Relaxed surfaces of Ti2InN (P63/mmc)

Miller indices refer to the conventional cell with roughly a = 3.1 Å, c = 14.0 Å. A slab's termination, or an adsorbate's site, needn't be the most stable one. Unless it was free, the lattice is the bulk crystal's, which may come from another functional.

A (0001) slab with H added as an adsorbate (HIn6N6Ti12), relaxed in RPBE with the first 15 atoms held:
25
Lattice="0 5.3976 0 -4.6745 2.6988 0 0 0 26.4371" pbc="T T F"
In -3.116 1.799 6.027
In 0 1.799 6.027
In -1.558 4.498 6.027
Ti -1.558 0.9 8.533
Ti -3.116 3.598 8.533
Ti 0 3.598 8.533
N 0 0 9.641
N -1.558 2.699 9.641
N -3.116 5.398 9.641
Ti -3.116 1.799 10.754
Ti 0 1.799 10.754
Ti -1.558 4.498 10.754
In -1.558 0.9 13.183
In -3.116 3.598 13.183
In 0 3.598 13.183
Ti -3.117 1.799 15.601
Ti 0 1.799 15.629
Ti -1.559 4.498 15.629
N -4.665 2.693 16.718
N -1.568 2.693 16.718
N -3.117 5.409 16.718
Ti -1.572 0.908 17.811
Ti -3.117 3.583 17.811
Ti -4.661 6.305 17.811
H -3.122 1.803 18.792

A (0001) slab with H added as an adsorbate (HIn6N6Ti12), relaxed in RPBE with the first 15 atoms held:
25
Lattice="0 5.3976 0 -4.6745 2.6988 0 0 0 26.4371" pbc="T T F"
In -3.116 1.799 6.027
In 0 1.799 6.027
In -1.558 4.498 6.027
Ti -1.558 0.9 8.533
Ti -3.116 3.598 8.533
Ti 0 3.598 8.533
N 0 0 9.641
N -1.558 2.699 9.641
N -3.116 5.398 9.641
Ti -3.116 1.799 10.754
Ti 0 1.799 10.754
Ti -1.558 4.498 10.754
In -1.558 0.9 13.183
In -3.116 3.598 13.183
In 0 3.598 13.183
Ti -3.091 1.784 15.618
Ti 0 1.829 15.618
Ti -1.584 4.483 15.618
N 0 0 16.612
N -1.558 2.699 16.76
N -3.116 5.398 16.76
Ti -1.498 0.865 17.821
Ti -3.176 3.564 17.821
Ti 0 3.668 17.821
H 0 0 18.971
